Relaxed structures from a DFT study of C on N's site next to Mg on Si's site in Si3N4 (P63/m); on the N site with 3 Si at 1.73 Å

They can include metastable forms, forms that only their symmetry keeps from distorting, and reference structures, such as a clean host or a free molecule. Many lattices were held, and may come from another functional. Learned potentials proposed many of the starting structures, and made any amorphous part.

A supercell with the defect (1 C, 1 Mg, 95 N and 71 Si atoms, charge -1), relaxed in r2SCAN:
168
Lattice="0 -13.173 0 11.4082 -6.5865 0 -3.8027 6.5865 11.6245" pbc="T T T"
N 8.663 -15.385 0.721
Si 10.031 -14.33 0.726
N 5.313 -12.888 0.714
N 8.932 -11.228 0.728
N 1.392 -11.14 0.712
Si -0.208 -10.488 0.717
Si 7.38 -10.475 0.721
N 0.001 -8.779 0.727
N 7.609 -8.77 0.719
N 4.819 -8.733 0.722
Si 1.586 -8.088 0.72
Si 9.202 -8.106 0.72
Si 6.233 -7.716 0.719
N 1.347 -6.386 0.71
N 9.03 -6.382 0.721
N 5.327 -4.678 0.714
Mg 3.536 -3.942 0.708
N 0.985 -2.173 0.729
Si 5.451 -14.627 0.836
Si 2.363 -1.11 0.842
C 3.835 -2.006 1.462
Si 6.051 -5.067 2.147
N 10.419 -17.6 2.173
Si 7.897 -15.868 2.197
N 6.402 -15.042 2.216
N 9.968 -13.39 2.187
N 2.157 -13.261 2.226
Si 5.185 -11.966 2.165
Si 9.771 -11.669 2.18
Si 2.18 -11.561 2.192
N 3.795 -10.945 2.178
N 6.575 -10.944 2.191
Si 4.013 -9.225 2.178
N 10.027 -8.567 2.179
N 2.424 -8.535 2.184
N 6.236 -6.802 2.196
Si 1.318 -5.469 2.201
Si 9.012 -5.442 2.179
N -0.063 -4.414 2.183
N 7.657 -4.394 2.222
Si 0.197 -2.716 2.174
N 2.647 -4.514 2.328
N 3.807 -2.139 3.127
Si 5.467 -14.635 3.576
N 5.202 -12.933 3.619
N 8.958 -11.219 3.647
Si -0.221 -10.489 3.632
Si 7.393 -10.484 3.644
N -0.008 -8.787 3.634
N 4.821 -8.746 3.639
Si 1.578 -8.118 3.647
Si 9.203 -8.109 3.631
Si 6.234 -7.737 3.637
N 9.035 -6.388 3.633
N 5.199 -4.588 3.621
Si 3.569 -3.995 3.562
N 1.008 -2.184 3.635
Si 2.334 -1.092 3.588
N 8.676 -15.375 3.665
Si 10.042 -14.319 3.651
N 1.389 -11.113 3.661
N 7.612 -8.778 3.655
N 1.306 -6.426 3.669
Si 5.187 -12.001 5.085
Si 2.222 -11.631 5.08
N 3.811 -10.967 5.082
N 6.587 -10.99 5.096
Si 4.013 -9.247 5.091
N 2.429 -8.552 5.101
N -1.415 -6.79 5.107
N 6.194 -6.787 5.09
Si 1.386 -5.429 5.074
Si 8.986 -5.434 5.081
Si -1.592 -5.069 5.093
Si 6.011 -5.06 5.075
N 0 -4.39 5.091
N 2.798 -4.388 5.083
N 7.605 -4.39 5.095
Si 0.204 -2.68 5.087
Si 7.82 -2.679 5.083
N -1.378 -1.978 5.088
N 6.213 -1.963 5.054
N 2.404 -0.205 5.063
N -1.018 2.168 5.074
N 3.803 -2.191 6.428
N 8.608 -15.334 6.54
N 5.213 -12.962 6.528
N 1.385 -11.208 6.528
Si -0.202 -10.506 6.518
Si 7.4 -10.499 6.548
N 0.001 -8.783 6.549
N 4.814 -8.755 6.548
N 7.6 -8.783 6.543
Si 9.191 -8.105 6.536
Si 6.219 -7.737 6.543
N 1.426 -6.372 6.54
N 9.007 -6.385 6.527
N 5.186 -4.612 6.539
Si 3.603 -3.916 6.523
N 1.013 -2.169 6.534
Si 5.394 -1.509 6.516
Si 2.414 -1.155 6.518
N 8.983 -11.21 6.551
Si 1.592 -8.098 6.554
Si -1.383 -7.744 6.557
N -1.01 2.164 7.937
Si 5.184 -12.016 7.989
N 3.806 -10.977 7.973
N 6.593 -11.009 7.994
Si 4.001 -9.258 8.003
N 2.413 -8.556 8.016
N -1.393 -6.806 8.02
N 6.187 -6.794 7.994
Si 1.392 -5.427 7.99
Si -1.583 -5.081 8.002
Si 6.019 -5.069 7.994
N 0.005 -4.393 7.992
N 2.785 -4.392 7.976
N 7.607 -4.385 7.993
Si 0.205 -2.674 7.989
Si 7.81 -2.669 7.994
N -1.383 -1.981 7.986
N 6.219 -1.974 7.968
N 2.408 -0.211 7.966
Si -2.419 1.153 7.986
Si 2.212 1.518 7.99
Si 7.403 -10.521 9.45
N 7.59 -8.807 9.446
Si 6.215 -7.749 9.448
N 1.426 -6.372 9.448
N 5.163 -4.628 9.436
Si 3.598 -3.898 9.425
N 1.017 -2.166 9.433
N 3.812 -2.191 9.388
Si -2.233 -1.529 9.434
Si 5.4 -1.517 9.432
Si 2.429 -1.158 9.424
N -2.48 0.168 9.405
N 5.228 0.203 9.434
N 1.384 1.961 9.431
Si -0.232 2.633 9.428
N -2.814 4.442 9.447
N -0.002 -8.796 9.531
N 4.798 -8.749 9.453
Si 1.586 -8.105 9.487
Si -1.385 -7.756 9.489
N -2.418 -4.64 9.456
N -1.164 2.16 10.699
N 3.834 -10.977 10.848
Si 5.193 -12.019 10.89
N 6.606 -11.019 10.898
Si 4 -9.267 10.914
N 6.172 -6.799 10.899
Si 1.409 -5.4 10.887
Si -1.571 -5.068 10.914
Si 5.979 -5.077 10.902
N 0.012 -4.378 10.894
N 2.782 -4.354 10.874
N 7.55 -4.4 10.903
Si 0.208 -2.655 10.893
Si 7.809 -2.696 10.899
N -1.379 -1.958 10.888
N 6.22 -1.978 10.886
N 2.437 -0.225 10.864
Si -2.463 1.15 10.857
Si 2.234 1.508 10.902
N 2.406 -8.542 10.954
N -1.38 -6.808 10.956
